Relaxed structures: amorphous La0.6Al0.4O1.09N0.27 on 4H-SiC

The learned potential PET-MAD made the insulator by melting and quenching. DFT then relaxed each cell, the stacks only partly.

A periodic stack with two interfaces, and hydrogen caps where the channel is cut (Al17C120H24La25N14O54Si120), relaxed in r2SCAN:
374
Lattice="9.2284 5.328 0 -9.2284 5.328 0 0 0 46.4707" pbc="T T T"
Si 1.545 2.699 0.002
Si -3.108 5.335 0.018
Si -4.602 7.984 0.038
Si -1.556 7.957 0.005
Si 1.585 8.025 0.064
Si 0.016 10.643 0.117
Si 6.135 5.341 0.299
C -1.532 4.403 0.471
C 3.081 1.805 0.636
C 4.609 4.435 0.622
C -4.638 4.452 0.625
C 1.546 4.461 0.593
C 0.01 7.13 0.594
C 3.091 7.092 0.639
C 6.121 7.116 0.62
C -1.55 9.757 0.629
C 0.019 1.768 0.653
C -7.674 4.461 0.688
C -3.074 7.098 0.67
Si -1.529 4.427 2.438
Si -3.085 1.786 2.535
Si 0.007 1.784 2.518
Si -7.679 4.448 2.54
Si -4.625 4.442 2.505
Si 1.534 4.448 2.482
Si 4.607 4.439 2.543
Si -6.151 7.104 2.515
Si -3.074 7.096 2.531
Si 0.001 7.1 2.491
Si 3.077 7.098 2.507
Si -1.539 9.762 2.556
C -1.538 0.888 3.142
C 1.538 0.888 3.142
C -6.152 3.552 3.142
C -3.076 3.552 3.142
C 0 3.552 3.142
C 3.076 3.552 3.142
C 6.152 3.552 3.142
C -4.614 6.216 3.142
C -1.538 6.216 3.142
C 1.538 6.216 3.142
C 4.614 6.216 3.142
C 0 8.88 3.142
Si -1.538 0.888 5.036
Si 1.538 0.888 5.036
Si -6.152 3.552 5.036
Si -3.076 3.552 5.036
Si 0 3.552 5.036
Si 3.076 3.552 5.036
Si 6.152 3.552 5.036
Si -4.614 6.216 5.036
Si -1.538 6.216 5.036
Si 1.538 6.216 5.036
Si 4.614 6.216 5.036
Si 0 8.88 5.036
C -3.076 1.776 5.666
C 0 1.776 5.666
C 3.076 1.776 5.666
C -7.69 4.44 5.666
C -4.614 4.44 5.666
C -1.538 4.44 5.666
C 1.538 4.44 5.666
C 4.614 4.44 5.666
C 7.69 4.44 5.666
C -3.076 7.104 5.666
C 0 7.104 5.666
C 3.076 7.104 5.666
Si -3.076 1.776 7.554
Si 0 1.776 7.554
Si 3.076 1.776 7.554
Si -7.69 4.44 7.554
Si -4.614 4.44 7.554
Si -1.538 4.44 7.554
Si 1.538 4.44 7.554
Si 4.614 4.44 7.554
Si 7.69 4.44 7.554
Si -3.076 7.104 7.554
Si 0 7.104 7.554
Si 3.076 7.104 7.554
C 0 0 8.178
C -4.614 2.664 8.178
C -1.538 2.664 8.178
C 1.538 2.664 8.178
C 4.614 2.664 8.178
C -6.152 5.328 8.178
C -3.076 5.328 8.178
C 0 5.328 8.178
C 3.076 5.328 8.178
C 6.152 5.328 8.178
C -1.538 7.992 8.178
C 1.538 7.992 8.178
Si 0 0 10.071
Si -4.614 2.664 10.071
Si -1.538 2.664 10.071
Si 1.538 2.664 10.071
Si 4.614 2.664 10.071
Si -6.152 5.328 10.071
Si -3.076 5.328 10.071
Si 0 5.328 10.071
Si 3.076 5.328 10.071
Si 6.152 5.328 10.071
Si -1.538 7.992 10.071
Si 1.538 7.992 10.071
C -3.076 1.776 10.702
C 0 1.776 10.702
C 3.076 1.776 10.702
C -7.69 4.44 10.702
C -4.614 4.44 10.702
C -1.538 4.44 10.702
C 1.538 4.44 10.702
C 4.614 4.44 10.702
C 7.69 4.44 10.702
C -3.076 7.104 10.702
C 0 7.104 10.702
C 3.076 7.104 10.702
H -3.076 1.776 11.772
H 0 1.776 11.772
H 3.076 1.776 11.772
H -7.69 4.44 11.772
H -4.614 4.44 11.772
H -1.538 4.44 11.772
H 1.538 4.44 11.772
H 4.614 4.44 11.772
H 7.69 4.44 11.772
H -3.076 7.104 11.772
H 0 7.104 11.772
H 3.076 7.104 11.772
H -3.076 1.776 15.632
H 0 1.776 15.632
H 3.076 1.776 15.632
H -7.69 4.44 15.632
H -4.614 4.44 15.632
H -1.538 4.44 15.632
H 1.538 4.44 15.632
H 4.614 4.44 15.632
H 7.69 4.44 15.632
H -3.076 7.104 15.632
H 0 7.104 15.632
H 3.076 7.104 15.632
C -3.076 1.776 16.702
C 0 1.776 16.702
C 3.076 1.776 16.702
C -7.69 4.44 16.702
C -4.614 4.44 16.702
C -1.538 4.44 16.702
C 1.538 4.44 16.702
C 4.614 4.44 16.702
C 7.69 4.44 16.702
C -3.076 7.104 16.702
C 0 7.104 16.702
C 3.076 7.104 16.702
Si 0 0 17.333
Si -4.614 2.664 17.333
Si -1.538 2.664 17.333
Si 1.538 2.664 17.333
Si 4.614 2.664 17.333
Si -6.152 5.328 17.333
Si -3.076 5.328 17.333
Si 0 5.328 17.333
Si 3.076 5.328 17.333
Si 6.152 5.328 17.333
Si -1.538 7.992 17.333
Si 1.538 7.992 17.333
C 0 0 19.227
C -4.614 2.664 19.227
C -1.538 2.664 19.227
C 1.538 2.664 19.227
C 4.614 2.664 19.227
C -6.152 5.328 19.227
C -3.076 5.328 19.227
C 0 5.328 19.227
C 3.076 5.328 19.227
C 6.152 5.328 19.227
C -1.538 7.992 19.227
C 1.538 7.992 19.227
Si -3.076 1.776 19.85
Si 0 1.776 19.85
Si 3.076 1.776 19.85
Si -7.69 4.44 19.85
Si -4.614 4.44 19.85
Si -1.538 4.44 19.85
Si 1.538 4.44 19.85
Si 4.614 4.44 19.85
Si 7.69 4.44 19.85
Si -3.076 7.104 19.85
Si 0 7.104 19.85
Si 3.076 7.104 19.85
C -3.076 1.776 21.738
C 0 1.776 21.738
C 3.076 1.776 21.738
C -7.69 4.44 21.738
C -4.614 4.44 21.738
C -1.538 4.44 21.738
C 1.538 4.44 21.738
C 4.614 4.44 21.738
C 7.69 4.44 21.738
C -3.076 7.104 21.738
C 0 7.104 21.738
C 3.076 7.104 21.738
Si -1.538 0.888 22.369
Si 1.538 0.888 22.369
Si -6.152 3.552 22.369
Si -3.076 3.552 22.369
Si 0 3.552 22.369
Si 3.076 3.552 22.369
Si 6.152 3.552 22.369
Si -4.614 6.216 22.369
Si -1.538 6.216 22.369
Si 1.538 6.216 22.369
Si 4.614 6.216 22.369
Si 0 8.88 22.369
C -1.538 0.888 24.262
C 1.538 0.888 24.262
C -6.152 3.552 24.262
C -3.076 3.552 24.262
C 0 3.552 24.262
C 3.076 3.552 24.262
C 6.152 3.552 24.262
C -4.614 6.216 24.262
C -1.538 6.216 24.262
C 1.538 6.216 24.262
C 4.614 6.216 24.262
C 0 8.88 24.262
Si -3.077 1.779 24.905
Si -0.007 1.776 24.889
Si -7.685 4.44 24.891
Si -4.617 4.432 24.888
Si -1.533 4.431 24.887
Si 1.537 4.439 24.903
Si 4.607 4.434 24.897
Si -6.151 7.101 24.881
Si -3.072 7.104 24.868
Si 0.007 7.107 24.9
Si 3.077 7.103 24.919
Si -1.539 9.764 24.869
C -3.061 7.09 26.74
C -1.545 9.751 26.736
C -0.017 1.765 26.774
C -7.678 4.449 26.79
C -4.613 4.425 26.769
C -1.525 4.419 26.774
C 1.531 4.428 26.797
C 4.597 4.415 26.81
C -6.149 7.094 26.758
C 0.021 7.114 26.79
C 3.082 7.103 26.823
C 6.148 7.102 26.8
Si -3.055 5.305 27.302
Si 6.139 5.318 27.341
Si -0.006 10.642 27.334
Si 1.526 2.632 27.381
Si -6.139 5.325 27.393
Si -0.005 5.335 27.403
Si 3.057 5.324 27.447
Si -4.598 7.945 27.367
Si -1.531 7.967 27.383
Si -4.607 2.664 27.489
Si -1.544 2.654 27.463
Si 1.559 8.018 27.458
O 1.517 2.494 29.002
O 6.22 5.225 28.988
O -3.087 5.365 28.951
O -0.068 5.423 29.028
O -4.58 7.712 29.038
O -1.572 8.069 29.024
O -0.14 10.551 28.988
O -4.545 2.697 29.116
O -1.542 2.666 29.113
O 3.01 5.284 29.095
O -5.987 5.371 29.057
O 1.616 8.126 29.095
Al -1.577 9.688 29.616
Al -4.488 6.053 29.71
La 3.066 3.403 30.527
La 0.045 1.612 30.645
La 1.396 6.447 30.582
La -1.6 4.923 30.766
La 5.778 6.864 30.78
La -6.421 4.09 31.226
O 7.562 5.005 31.216
O 0.904 4.164 31.34
O -4.355 5.633 31.402
O 3.612 7.096 31.733
O 2.072 1.543 31.825
O -1.756 2.927 31.904
O -0.76 6.889 31.938
O 4.588 3.707 32.352
N 1.19 8.991 32.735
La -2.361 8.924 33.027
Al 0.36 7.453 33.222
La 0.411 3.299 33.531
La 3.699 5.635 33.648
O 6.113 5.77 33.645
La -5.508 7.043 33.596
O 1.258 5.934 33.681
La -3.257 4.634 34.498
O -3.316 7.121 34.456
O -0.388 1.322 34.766
O 2.612 3.454 34.77
N -1.002 4.562 34.791
N -0.325 7.701 34.938
N -5.699 5.114 35.002
Al 7.089 6.207 35.07
La 0.974 9.846 35.053
Al 0.173 5.924 35.161
O -2.887 2.359 35.81
O 3.486 6.317 35.776
N 7.158 4.751 36.225
La -2.083 7.851 36.565
O 0.699 5.292 36.733
La -0.996 3.328 36.953
La 3.048 4.426 37.006
O -3.269 5.068 36.988
La 4.244 7.917 37.127
La -5.51 5.913 37.216
O -7.079 4.125 37.445
O 4.367 2.671 37.862
O 4.443 5.861 38.347
Al 0.334 5.901 38.372
N -0.136 7.66 38.413
O -0.299 1.772 38.519
La 6.88 5.746 38.463
Al -2.931 4.735 38.745
O -3.204 2.97 38.757
Al 1.42 8.576 38.777
N -1.105 4.942 39.012
O 1.853 5.271 39.08
O -4.373 5.433 39.529
O 2.939 7.804 39.495
Al 3.309 6.005 39.748
Al -0.881 8.405 40.005
N 6.74 3.982 40.071
O 0.596 9.496 40.093
La -4.43 7.813 40.302
La -0.146 2.421 40.702
Al -0.959 5.36 40.808
O -2.37 1.4 41.06
La -4.153 2.955 41.075
O 2.597 2.278 41.163
N 4.184 5.362 41.247
O -0.909 7.074 41.205
La -7.003 5.203 41.334
O -2.198 4.238 41.408
Al 6.087 5.161 41.485
O 0.37 4.649 41.792
O 2.315 8.445 42.49
N 0.4 0.883 42.588
O -4.868 4.663 42.694
O -3.775 7.274 42.662
La 2.512 4.302 42.871
N 6.706 4.735 43.182
La 0.279 7.464 43.315
La -1.564 4.199 43.688
Al 8.025 5.93 43.671
Al -4.56 6.081 43.787
Al -3.083 8.472 43.811
Al -6.017 3.643 43.943
Al 1.346 0.966 44.159
N 0.142 5.503 44.613
N -1.577 2.146 44.688
N -6.239 5.467 44.675
O 1.563 2.59 44.823
O -4.714 2.812 44.807
O 3.201 5.269 44.794
O -1.673 7.978 44.835
O -3.258 5.465 44.853
O -4.504 7.968 44.866
O 1.785 8.217 44.937
O 0.052 10.595 44.944
Si -1.528 2.521 46.34
Si 0.054 5.368 46.298
Si -4.648 2.684 46.42
Si 3.075 5.343 46.39
Si -6.168 5.373 46.451
